Relaxed surfaces of Ti3Zn2O (P4132)

Miller indices refer to the conventional cell with roughly a = 6.8 Å. A slab's termination, or an adsorbate's site, needn't be the most stable one. Unless it was free, the lattice is the bulk crystal's, which may come from another functional.

A (111) slab with Zn2O2 beyond the crystal's formula (O13Ti33Zn24), relaxed in PBEsol:
70
Lattice="9.5435 0 0 4.7717 8.2649 0 0 0 26.3883" pbc="T T F"
O 0 0 7.834
Zn 9.543 5.51 7.765
Zn 8.73 3.134 8.201
Zn 12.008 5.993 8.201
Zn 7.892 7.402 8.201
Ti 7.858 0.404 8.656
Ti 1.193 1.258 8.656
Ti 5.264 6.603 8.656
O 5.996 0.825 9.273
O 2.489 2.66 9.273
O 5.831 4.78 9.273
Ti 4.098 1.349 9.404
Ti 6.326 2.874 9.404
Ti 3.891 4.041 9.404
Ti 10.721 4.255 9.845
Ti 7.868 5.117 9.845
Ti 10.041 7.157 9.845
Zn 8.845 2.319 10.512
Zn 12.656 6.5 10.512
Zn 7.13 7.71 10.512
Zn 0 0 10.94
O 9.543 5.51 11.14
Ti 6.793 0.653 11.253
Ti 1.941 2.056 11.253
Ti 5.581 5.556 11.253
Zn 4.772 2.755 11.676
Zn 4.108 0.383 12.008
Zn 7.158 3.366 12.008
Zn 3.05 4.516 12.008
Ti 9.934 3.909 12.487
Ti 7.962 5.972 12.487
Ti 10.734 6.648 12.487
Ti 1.583 0 13.194
O 7.141 0 13.194
Ti 8.752 1.371 13.194
O 1.201 2.081 13.194
O 5.973 6.184 13.194
Ti 3.98 6.894 13.194
Ti 5.962 1.616 13.901
Ti 3.19 2.293 13.901
Ti 5.162 4.355 13.901
Zn 7.822 3.749 14.38
Zn 11.929 4.899 14.38
Zn 8.879 7.881 14.38
Zn 9.543 5.51 14.712
Ti 10.353 2.709 15.135
Ti 6.713 6.209 15.135
Ti 11.564 7.611 15.135
O 4.772 2.755 15.248
Zn 0 0 15.448
Zn 2.358 0.555 15.876
Zn 7.884 1.765 15.876
Zn 4.073 5.945 15.876
Ti 5.27 1.108 16.544
Ti 3.096 3.147 16.544
Ti 5.949 4.01 16.544
Ti 8.663 4.224 16.984
Ti 11.098 5.39 16.984
Ti 8.87 6.916 16.984
O 10.603 3.485 17.115
O 7.26 5.605 17.115
O 10.767 7.44 17.115
Ti 10.036 1.662 17.733
Ti 5.965 7.007 17.733
Ti 12.63 7.861 17.733
Zn 3.121 0.862 18.187
Zn 7.236 2.271 18.187
Zn 3.958 5.131 18.187
O 0 0 18.554
Zn 4.772 2.755 18.623

A (111) slab with Ti3O3 beyond the crystal's formula (O15Ti39Zn24), relaxed in PBEsol:
78
Lattice="9.5435 0 0 4.7717 8.2649 0 0 0 26.3883" pbc="T T F"
O 5.742 0.728 7.494
Ti 3.907 1.48 7.456
Ti 6.308 2.644 7.456
O 2.531 2.928 7.494
Ti 4.1 4.141 7.456
O 6.042 4.609 7.494
Ti 10.79 4.406 8.066
Ti 7.964 4.983 8.066
Ti 9.876 7.141 8.066
Zn 8.81 2.413 8.466
Zn 12.592 6.424 8.466
Zn 7.228 7.693 8.466
Zn 0 0 8.92
Ti 6.824 0.579 9.241
Ti 1.862 2.066 9.241
Ti 5.63 5.62 9.241
O 9.543 5.51 9.305
Zn 4.772 2.755 9.725
Zn 4.076 0.415 10.111
Zn 7.146 3.322 10.111
Zn 3.093 4.528 10.111
Ti 9.938 3.896 10.567
Ti 7.948 5.975 10.567
Ti 10.744 6.659 10.567
Ti 1.577 0.006 11.228
Ti 8.75 1.363 11.228
O 10.723 2.066 11.237
O 5.971 6.21 11.237
Ti 3.988 6.896 11.228
O 11.936 8.254 11.237
Ti 5.982 1.602 11.916
Ti 3.168 2.284 11.916
Ti 5.165 4.38 11.916
Zn 7.844 3.743 12.438
Zn 11.923 4.922 12.438
Zn 8.863 7.865 12.438
Zn 9.543 5.51 12.848
O 4.772 2.755 13.194
Ti 10.351 2.755 13.194
Ti 6.754 6.188 13.194
Ti 11.526 7.586 13.194
Zn 0 0 13.541
Zn 2.38 0.588 13.95
Zn 7.844 1.767 13.95
Zn 4.091 5.91 13.95
Ti 5.165 1.13 14.472
Ti 3.168 3.226 14.472
Ti 5.982 3.908 14.472
O 10.723 3.444 15.152
Ti 8.75 4.147 15.16
O 7.165 5.521 15.152
Ti 11.121 5.504 15.16
Ti 8.76 6.879 15.16
O 10.742 7.565 15.152
Ti 9.938 1.614 15.822
Ti 5.972 7.116 15.822
Ti 12.72 7.8 15.822
Zn 3.093 0.982 16.277
Zn 7.146 2.187 16.277
Zn 4.076 5.095 16.277
Zn 4.772 2.755 16.663
O 0 0 17.083
Ti 11.405 3.444 17.148
Ti 6.824 4.931 17.148
Ti 10.402 8.155 17.148
Zn 9.543 5.51 17.468
Zn 8.81 3.097 17.922
Zn 12 6.081 17.922
Zn 7.82 7.351 17.922
Ti 7.964 0.527 18.323
Ti 1.246 1.104 18.323
Ti 5.105 6.634 18.323
O 6.042 0.901 18.894
Ti 4.1 1.369 18.933
O 2.531 2.582 18.894
Ti 6.308 2.866 18.933
Ti 3.907 4.03 18.933
O 5.742 4.782 18.894

A (111) slab with Zn2 beyond the crystal's formula (O11Ti33Zn24), relaxed in PBEsol:
68
Lattice="9.5435 0 0 4.7717 8.2649 0 0 0 25.6874" pbc="T T F"
Zn 0 0 7.418
Zn 2.543 0.547 7.792
Zn 7.798 1.929 7.792
Zn 3.974 5.789 7.792
Ti 5.249 1.074 8.352
Ti 3.077 3.182 8.352
Ti 5.989 4.009 8.352
O 10.774 3.566 8.899
O 7.245 5.416 8.899
O 10.611 7.548 8.899
Ti 8.881 4.108 9.091
Ti 11.089 5.638 9.091
Ti 8.66 6.785 9.091
Ti 9.999 1.648 9.493
Ti 5.971 7.047 9.493
Ti 12.661 7.835 9.493
Zn 3.09 0.985 10.168
Zn 7.145 2.184 10.168
Zn 4.079 5.096 10.168
Zn 4.772 2.755 10.512
O 0 0 10.797
Ti 5.58 0.029 10.909
Ti 2.006 3.418 10.909
Ti 6.728 4.818 10.909
Zn 9.543 5.51 11.336
Zn 8.879 3.138 11.667
Zn 11.93 6.12 11.667
Zn 7.822 7.271 11.667
Ti 7.958 0.459 12.134
Ti 1.19 1.143 12.134
Ti 5.167 6.663 12.134
O 5.97 0.679 12.844
Ti 3.984 1.39 12.844
O 2.374 2.755 12.844
Ti 6.348 2.755 12.844
Ti 3.984 4.12 12.844
O 5.97 4.831 12.844
Ti 10.734 4.367 13.553
Ti 7.958 5.051 13.553
Ti 9.938 7.112 13.553
Zn 8.879 2.372 14.02
Zn 12.593 6.504 14.02
Zn 7.158 7.654 14.02
Zn 0 0 14.351
Ti 6.728 0.692 14.778
Ti 2.006 2.092 14.778
Ti 5.58 5.481 14.778
O 9.543 5.51 14.891
Zn 4.772 2.755 15.175
Zn 4.079 0.414 15.519
Zn 7.145 3.326 15.519
Zn 3.09 4.525 15.519
Ti 9.999 3.862 16.194
Ti 7.889 5.94 16.194
Ti 10.743 6.728 16.194
Ti 8.881 1.402 16.596
Ti 13.432 6.99 16.596
Ti 6.317 8.137 16.596
O 7.245 0.094 16.789
O 1.231 1.943 16.789
O 5.839 6.227 16.789
Ti 5.989 1.501 17.336
Ti 3.077 2.327 17.336
Ti 5.249 4.436 17.336
Zn 7.798 3.581 17.895
Zn 12.087 4.963 17.895
Zn 8.746 7.986 17.895
Zn 9.543 5.51 18.269

A (111) slab with Ti5O3 beyond the crystal's formula (O15Ti41Zn24), relaxed in PBEsol:
80
Lattice="9.5435 0 0 4.7717 8.2649 0 0 0 27.7119" pbc="T T F"
Ti 7.708 0.306 7.678
O 5.834 0.67 7.881
Ti 4.082 4.191 8.109
O 6.033 4.69 8.128
Ti 4.006 1.472 8.182
Ti 6.282 2.73 8.153
O 2.579 2.931 8.157
Ti 10.791 4.413 8.718
Ti 7.962 4.981 8.716
Ti 9.93 7.111 8.709
Zn 8.803 2.374 9.055
Zn 12.581 6.452 9.138
Zn 7.239 7.698 9.093
Zn 4.787 8.258 9.615
Ti 1.867 2.075 9.88
Ti 5.636 5.632 9.914
Ti 6.692 0.655 9.966
O 9.541 5.503 9.968
Zn 4.784 2.775 10.391
Zn 4.071 0.412 10.749
Zn 7.17 3.331 10.77
Zn 3.089 4.546 10.763
Ti 9.924 3.878 11.21
Ti 7.949 5.965 11.227
Ti 10.731 6.635 11.259
Ti 1.579 0.003 11.885
Ti 8.756 1.358 11.893
O 10.734 2.066 11.887
O 5.979 6.202 11.908
Ti 3.997 6.888 11.908
O 11.943 8.244 11.91
Ti 5.984 1.592 12.573
Ti 3.175 2.284 12.567
Ti 5.172 4.375 12.584
Zn 7.846 3.736 13.106
Zn 11.929 4.913 13.099
Zn 8.864 7.862 13.092
Zn 9.543 5.501 13.507
O 4.777 2.746 13.856
Ti 10.356 2.755 13.851
Ti 6.751 6.184 13.861
Ti 11.531 7.577 13.856
Zn 4.78 8.261 14.205
Zn 2.384 0.583 14.606
Zn 7.846 1.765 14.62
Zn 4.096 5.901 14.613
Ti 5.172 1.124 15.139
Ti 3.169 3.218 15.128
Ti 5.978 3.902 15.145
O 10.726 3.433 15.804
Ti 8.751 4.144 15.827
O 7.159 5.512 15.824
Ti 11.123 5.493 15.804
Ti 8.761 6.87 15.819
O 10.748 7.554 15.802
Ti 9.947 1.609 16.485
Ti 5.995 7.12 16.502
Ti 12.747 7.799 16.453
Zn 3.074 0.966 16.942
Zn 4.062 5.108 16.949
Zn 7.151 2.19 16.963
Zn 4.748 2.754 17.321
Ti 5.63 0.042 17.746
O 4.779 8.263 17.744
Ti 11.391 3.445 17.798
Ti 6.813 4.93 17.832
Zn 9.542 5.494 18.096
Zn 8.801 3.089 18.619
Zn 11.981 6.105 18.574
Zn 7.858 7.338 18.657
Ti 7.964 0.466 19.003
Ti 1.249 1.105 18.996
Ti 5.098 6.636 18.994
Ti 6.266 2.777 19.53
Ti 4.038 1.434 19.558
O 2.465 2.631 19.584
Ti 3.873 4.07 19.603
O 5.716 4.743 19.555
O 6.046 0.792 19.831
Ti 10.196 7.252 20.034

A (111) slab with Zn6 beyond the crystal's formula (O13Ti39Zn32), relaxed in PBEsol:
84
Lattice="9.5435 0 0 4.7717 8.2649 0 0 0 27.9206" pbc="T T F"
Zn 8.894 2.366 7.486
Zn 12.591 6.519 7.486
Zn 7.145 7.645 7.486
Zn 0 0 7.712
Ti 6.821 0.682 8.171
Ti 1.952 2.017 8.171
Ti 5.543 5.566 8.171
Zn 4.772 2.755 8.407
O 9.543 5.51 8.526
Zn 4.11 0.457 8.847
Zn 7.093 3.33 8.847
Zn 3.113 4.477 8.847
Ti 10.064 3.914 9.416
Ti 7.901 5.857 9.416
Ti 10.665 6.759 9.416
Ti 8.76 1.373 10.044
Ti 13.518 6.9 10.044
Ti 6.353 8.257 10.044
O 7.175 0.01 10.083
O 1.193 2.046 10.083
O 5.947 6.208 10.083
Ti 5.953 1.575 10.719
Ti 3.159 2.322 10.719
Ti 5.203 4.368 10.719
Zn 7.85 3.729 11.234
Zn 11.933 4.934 11.234
Zn 8.848 7.867 11.234
Zn 9.543 5.51 11.707
O 4.772 2.755 12.001
Ti 10.351 2.763 12.007
Ti 6.761 6.184 12.007
Ti 11.518 7.583 12.007
Zn 0 0 12.36
Zn 2.386 0.591 12.777
Zn 7.839 1.771 12.777
Zn 4.091 5.904 12.777
Ti 5.171 1.144 13.299
Ti 3.177 3.215 13.299
Ti 5.967 3.906 13.299
O 10.738 3.441 13.96
Ti 8.753 4.141 13.96
O 7.154 5.51 13.96
Ti 11.124 5.51 13.96
Ti 8.753 6.879 13.96
O 10.738 7.579 13.96
Ti 9.943 1.611 14.622
Ti 5.967 7.114 14.622
Ti 12.721 7.805 14.622
Zn 3.067 0.984 15.144
Zn 7.157 2.164 15.144
Zn 4.091 5.116 15.144
Zn 4.772 2.755 15.56
O 0 0 15.92
Ti 11.518 3.437 15.914
Ti 6.761 4.836 15.914
Ti 10.351 8.257 15.914
Zn 9.543 5.51 16.213
Zn 8.848 3.153 16.686
Zn 11.933 6.086 16.686
Zn 7.85 7.291 16.686
Ti 7.931 0.433 17.201
Ti 1.181 1.18 17.201
Ti 5.203 6.652 17.201
O 5.965 0.709 17.837
O 2.403 2.745 17.837
O 5.947 4.812 17.837
Ti 3.988 1.382 17.877
Ti 6.353 2.763 17.877
Ti 3.975 4.12 17.877
Ti 10.665 4.261 18.505
Ti 7.901 5.163 18.505
Ti 10.064 7.106 18.505
Zn 8.881 2.298 19.073
Zn 12.656 6.543 19.073
Zn 7.093 7.69 19.073
O 9.543 5.51 19.394
Zn 0 0 19.513
Ti 6.723 0.738 19.75
Ti 2.049 2.073 19.75
Ti 5.543 5.454 19.75
Zn 4.772 2.755 20.208
Zn 4.122 0.389 20.434
Zn 7.145 3.375 20.434
Zn 3.048 4.501 20.434

A (111) slab with Ti8Zn12 beyond the crystal's formula (O7Ti29Zn26), relaxed in PBEsol:
62
Lattice="9.5435 0 0 4.7717 8.2649 0 0 0 28.7521" pbc="T T F"
Zn 9.599 7.435 9.459
Zn 12.37 6.599 9.729
Zn 8.894 2.469 9.847
Ti 10.075 4.92 9.785
Zn 7.137 7.701 9.754
Zn 9.465 0.046 10.086
Ti 6.844 0.76 10.527
Ti 1.856 2.121 10.522
Ti 5.476 5.721 10.523
Zn 4.731 2.892 10.808
Zn 2.959 4.587 11.15
Zn 7.107 3.463 11.156
Zn 4.054 0.594 11.273
Ti 7.971 5.962 11.68
Ti 10.63 6.761 11.834
Ti 9.991 3.96 11.963
Ti 1.559 0.028 12.37
O 7.12 0.086 12.445
Ti 8.716 1.413 12.445
O 5.932 6.253 12.427
Ti 13.473 6.967 12.405
O 10.706 2.058 12.474
Ti 5.928 1.683 13.085
Ti 3.121 2.377 13.095
Ti 5.121 4.441 13.065
Zn 7.779 3.79 13.593
Zn 11.909 4.993 13.623
Zn 8.81 7.954 13.609
Zn 9.492 5.583 14.058
Ti 6.751 6.236 14.332
O 4.722 2.841 14.376
Ti 10.311 2.781 14.42
Ti 11.486 7.655 14.376
Zn 9.506 0.081 14.694
Zn 7.794 1.857 15.143
Zn 4.037 5.958 15.129
Zn 2.372 0.668 15.159
Ti 5.122 1.218 15.667
Ti 3.137 3.296 15.687
Ti 5.925 3.996 15.657
O 10.705 3.499 16.325
O 7.18 5.532 16.278
Ti 11.089 5.59 16.347
Ti 8.734 6.933 16.307
O 10.681 7.652 16.307
Ti 8.739 4.174 16.382
Ti 5.89 7.102 16.789
Ti 12.688 7.95 16.918
Ti 9.938 1.588 17.072
Zn 7.002 2.296 17.479
Zn 2.991 1.087 17.596
Zn 4.091 5.241 17.602
Zn 4.673 2.859 17.944
Ti 11.395 3.628 18.229
Ti 6.779 4.963 18.23
Ti 10.235 8.228 18.225
Zn 9.542 5.601 18.666
Zn 7.73 7.307 18.905
Zn 8.849 3.18 18.998
Zn 11.959 6.362 19.023
Ti 5.017 7.509 18.967
Zn 7.849 0.914 19.293

A (111) slab with Ti8Zn10 beyond the crystal's formula (O11Ti41Zn32), relaxed in PBEsol:
84
Lattice="9.5435 0 0 4.7717 8.2649 0 0 0 28.9608" pbc="T T F"
Ti 9.519 0.027 7.955
Zn 2.835 1.011 7.975
Zn 7.25 1.997 7.975
Zn 4.19 5.327 7.974
Zn 4.758 2.779 8.238
Ti 5.501 0.159 8.682
Ti 2.118 3.447 8.681
Ti 6.657 4.731 8.682
Zn 9.531 5.534 8.947
Zn 8.912 3.161 9.313
Zn 11.894 6.186 9.313
Zn 7.785 7.254 9.314
Ti 7.928 0.394 10.014
Ti 1.107 1.225 10.009
Ti 5.238 6.718 10.009
O 5.921 0.725 10.614
Ti 3.959 1.418 10.576
O 2.396 2.798 10.613
Ti 6.336 2.767 10.577
Ti 3.979 4.151 10.577
O 5.955 4.815 10.613
Ti 10.725 4.373 11.215
Ti 7.927 5.079 11.215
Ti 9.938 7.15 11.215
Zn 8.833 2.405 11.77
Zn 12.588 6.495 11.77
Zn 7.168 7.702 11.769
Zn 9.53 0.024 12.234
Ti 6.735 0.701 12.524
Ti 1.969 2.105 12.523
Ti 5.569 5.531 12.523
O 9.53 5.534 12.514
Zn 4.758 2.779 12.893
Zn 4.075 0.419 13.305
Zn 7.143 3.368 13.305
Zn 3.055 4.55 13.305
Ti 9.933 3.926 13.808
Ti 7.935 5.988 13.808
Ti 10.72 6.688 13.808
Ti 1.567 0.024 14.481
O 7.142 0.024 14.481
Ti 8.739 1.393 14.48
O 10.724 2.092 14.48
O 5.952 6.221 14.48
Ti 13.511 6.92 14.48
Ti 5.949 1.625 15.153
Ti 3.163 2.325 15.152
Ti 5.162 4.387 15.153
Zn 7.827 3.763 15.656
Zn 11.915 4.945 15.656
Zn 8.847 7.894 15.656
Zn 9.53 5.534 16.067
O 4.758 2.779 16.447
Ti 10.34 2.783 16.436
Ti 6.741 6.208 16.438
Ti 11.508 7.612 16.438
Zn 9.53 0.023 16.727
Zn 2.396 0.61 17.191
Zn 7.816 1.818 17.191
Zn 4.061 5.908 17.192
Ti 5.165 1.163 17.746
Ti 3.154 3.234 17.745
Ti 5.954 3.94 17.746
O 10.727 3.499 18.347
O 7.168 5.515 18.348
O 10.694 7.589 18.348
Ti 8.751 4.162 18.384
Ti 11.108 5.546 18.384
Ti 8.731 6.894 18.384
Ti 10.01 1.596 18.947
Ti 5.878 7.087 18.951
Ti 12.7 7.918 18.952
Zn 3.011 1.057 19.648
Zn 7.121 2.127 19.648
Zn 4.141 5.15 19.647
Zn 4.757 2.778 20.014
Ti 11.427 3.58 20.279
Ti 6.89 4.865 20.279
Ti 10.271 8.154 20.28
Zn 9.53 5.533 20.723
Ti 9.533 0.035 21.006
Zn 8.961 2.984 20.986
Zn 12.022 6.315 20.986
Zn 7.607 7.3 20.987

A (111) slab with Ti2Zn6 beyond the crystal's formula (O9Ti29Zn24), relaxed in PBEsol:
62
Lattice="9.5435 0 0 4.7717 8.2649 0 0 0 25.0647" pbc="T T F"
Ti 9.727 1.345 7.667
Zn 2.955 1.037 7.946
Zn 7.165 2.095 7.93
Zn 4.121 5.119 8.002
Zn 4.78 2.731 8.23
Ti 2.033 3.401 8.632
Ti 5.524 0.114 8.683
Ti 6.702 4.735 8.69
O 4.795 8.254 8.904
Zn 9.542 5.515 8.963
Zn 11.867 6.113 9.34
Zn 8.884 3.183 9.353
Zn 7.87 7.255 9.356
Ti 7.899 0.382 9.923
Ti 5.276 6.676 9.932
Ti 1.158 1.24 10.074
Ti 3.993 4.132 10.54
O 5.946 0.698 10.595
Ti 3.98 1.391 10.581
O 2.405 2.79 10.588
Ti 6.348 2.755 10.555
O 5.967 4.805 10.604
Ti 10.736 4.359 11.241
Ti 7.934 5.063 11.237
Ti 9.954 7.118 11.244
Zn 12.614 6.487 11.737
Zn 8.835 2.368 11.779
Zn 7.16 7.677 11.761
Zn 14.296 8.261 12.219
Ti 6.738 0.68 12.527
Ti 1.974 2.092 12.532
Ti 5.585 5.525 12.537
O 9.544 5.51 12.532
Zn 4.784 2.769 12.846
Zn 4.086 0.392 13.304
Zn 7.162 3.339 13.328
Zn 3.075 4.553 13.286
Ti 9.944 3.902 13.824
Ti 7.945 5.958 13.821
Ti 10.735 6.68 13.828
Ti 1.577 0.004 14.484
Ti 8.74 1.363 14.525
O 10.696 2.067 14.477
O 5.966 6.219 14.47
Ti 3.984 6.9 14.509
O 11.942 8.255 14.461
Ti 3.119 2.372 14.991
Ti 5.896 1.524 15.133
Ti 5.263 4.37 15.142
Zn 7.86 3.799 15.725
Zn 11.888 4.917 15.712
Zn 8.869 7.832 15.708
Zn 9.54 5.513 16.101
O 4.769 2.729 16.161
Ti 10.354 2.695 16.433
Ti 6.683 6.293 16.381
Ti 11.635 7.583 16.375
Zn 4.788 8.246 16.834
Zn 2.396 0.714 17.119
Zn 7.821 1.745 17.063
Zn 4.146 5.862 17.134
Ti 3.515 3.269 17.398

A (111) slab with Ti2Zn10O2 beyond the crystal's formula (O13Ti35Zn32), relaxed in PBEsol:
80
Lattice="9.5435 0 0 4.7717 8.2649 0 0 0 27.9206" pbc="T T F"
Zn 9.061 2.254 7.378
Zn 12.773 6.472 7.474
Zn 0.19 0.003 7.783
Zn 2.12 1.958 7.956
Ti 6.964 0.616 8.162
Zn 4.86 2.649 8.493
O 9.471 5.443 8.548
Zn 4.028 0.33 8.812
Zn 7.251 3.188 8.892
Zn 3.125 4.408 8.858
Ti 10.045 3.818 9.371
Ti 7.84 5.837 9.429
Ti 10.71 6.676 9.362
Ti 4.069 6.86 10.005
Ti 1.6 0.006 10.107
O 6.007 6.24 10.107
O 11.957 8.194 10.072
Ti 8.744 1.29 10.17
O 10.667 1.997 10.2
Ti 5.26 4.368 10.604
Ti 5.98 1.547 10.698
Ti 3.142 2.292 10.666
Zn 7.879 3.718 11.243
Zn 11.953 4.91 11.206
Zn 8.86 7.828 11.214
Zn 9.567 5.483 11.687
O 4.778 2.747 11.943
Ti 6.821 6.136 12.046
Ti 11.534 7.539 11.99
Ti 10.363 2.793 12.056
Zn 4.788 8.208 12.415
Zn 2.403 0.56 12.78
Zn 7.853 1.736 12.789
Zn 4.12 5.854 12.75
Ti 5.172 1.114 13.261
Ti 3.216 3.199 13.265
Ti 5.988 3.858 13.266
Ti 11.141 5.483 13.941
O 10.764 7.556 13.932
O 10.764 3.396 13.96
Ti 8.767 4.113 13.979
O 7.161 5.476 13.989
Ti 8.769 6.852 13.96
Ti 9.937 1.57 14.655
Ti 5.993 7.097 14.66
Ti 12.752 7.763 14.654
Zn 3.085 0.954 15.141
Zn 4.114 5.087 15.132
Zn 7.185 2.114 15.17
Zn 4.812 2.712 15.506
Ti 11.487 3.442 15.865
Ti 6.791 4.801 15.931
Ti 10.362 8.181 15.874
O 4.775 8.255 15.978
Zn 9.555 5.477 16.233
Zn 8.858 3.124 16.714
Zn 11.927 6.056 16.677
Zn 7.877 7.261 16.707
Ti 5.213 6.614 17.223
Ti 7.902 0.384 17.317
Ti 1.216 1.18 17.255
O 2.48 2.78 17.72
O 5.907 0.673 17.814
Ti 3.966 1.373 17.814
Ti 4.054 4.093 17.75
O 6.012 4.761 17.849
Ti 6.34 2.661 17.916
Ti 10.757 4.23 18.55
Ti 10.112 7.149 18.492
Ti 7.95 5.083 18.559
Zn 12.701 6.334 19.029
Zn 8.935 2.252 19.063
Zn 7.244 7.696 19.108
O 9.637 5.539 19.373
Zn 4.819 8.136 19.428
Ti 5.528 5.296 19.759
Zn 2.017 1.898 19.965
Zn 4.674 2.592 20.138
Zn 7.095 3.194 20.447
Zn 3.061 4.3 20.543

A (111) slab with Ti14Zn14 beyond the crystal's formula (O9Ti41Zn32), relaxed in PBEsol:
82
Lattice="9.5435 0 0 4.7717 8.2649 0 0 0 28.9608" pbc="T T F"
Zn 2.767 0.991 7.981
Zn 7.119 2.016 8.038
Zn 4.173 5.301 7.99
Ti 13.947 8.229 8.023
Zn 4.718 2.778 8.263
Ti 5.479 0.049 8.648
Ti 2.086 3.456 8.691
Ti 6.66 4.75 8.702
Zn 9.523 5.504 8.94
Zn 8.889 3.148 9.311
Zn 11.894 6.216 9.318
Zn 7.797 7.249 9.355
Ti 7.884 0.415 10.04
Ti 1.095 1.226 10.007
Ti 5.229 6.719 10.026
Ti 3.975 1.387 10.54
O 2.38 2.787 10.604
Ti 6.321 2.765 10.562
Ti 3.942 4.149 10.604
O 5.927 4.819 10.616
Ti 10.706 4.372 11.219
Ti 7.922 5.082 11.212
Ti 9.956 7.157 11.191
Zn 8.83 2.405 11.774
Zn 12.579 6.488 11.788
Zn 7.159 7.698 11.779
Zn 9.539 0.02 12.24
Ti 6.763 0.689 12.526
Ti 1.971 2.102 12.517
Ti 5.566 5.526 12.528
O 9.526 5.53 12.529
Zn 4.765 2.752 12.864
Zn 4.102 0.403 13.28
Zn 7.143 3.365 13.306
Zn 3.058 4.532 13.314
Ti 9.941 3.911 13.815
Ti 7.938 5.971 13.816
Ti 10.722 6.665 13.828
Ti 1.574 0.02 14.476
O 7.148 0.004 14.491
Ti 8.74 1.392 14.48
O 10.737 2.076 14.47
O 5.955 6.216 14.48
Ti 13.511 6.912 14.485
Ti 5.958 1.611 15.146
Ti 3.182 2.312 15.133
Ti 5.175 4.375 15.145
Zn 8.861 7.882 15.647
Zn 7.829 3.762 15.655
Zn 11.915 4.914 15.681
Zn 9.549 5.514 16.097
O 4.763 2.78 16.432
Ti 10.337 2.752 16.435
Ti 6.747 6.208 16.433
Ti 11.51 7.609 16.444
Zn 9.528 0.014 16.721
Zn 2.407 0.616 17.173
Zn 7.817 1.82 17.187
Zn 4.069 5.914 17.182
Ti 5.175 1.179 17.742
Ti 5.953 3.945 17.749
Ti 3.139 3.221 17.77
O 7.178 5.541 18.345
Ti 8.76 4.174 18.399
Ti 11.127 5.515 18.421
Ti 8.751 6.926 18.356
O 10.712 7.597 18.357
Ti 10.013 1.644 18.92
Ti 5.881 7.096 18.935
Ti 12.707 7.93 18.954
Zn 2.986 1.072 19.643
Zn 7.144 2.141 19.65
Zn 4.139 5.137 19.606
Zn 4.787 2.77 20.021
Ti 11.533 3.545 20.313
Ti 6.871 4.872 20.259
Ti 10.28 8.186 20.27
Zn 9.55 5.568 20.698
Ti 0.215 0.301 20.938
Zn 9.01 3.107 20.922
Zn 12.074 6.364 20.98
Zn 7.638 7.301 20.971
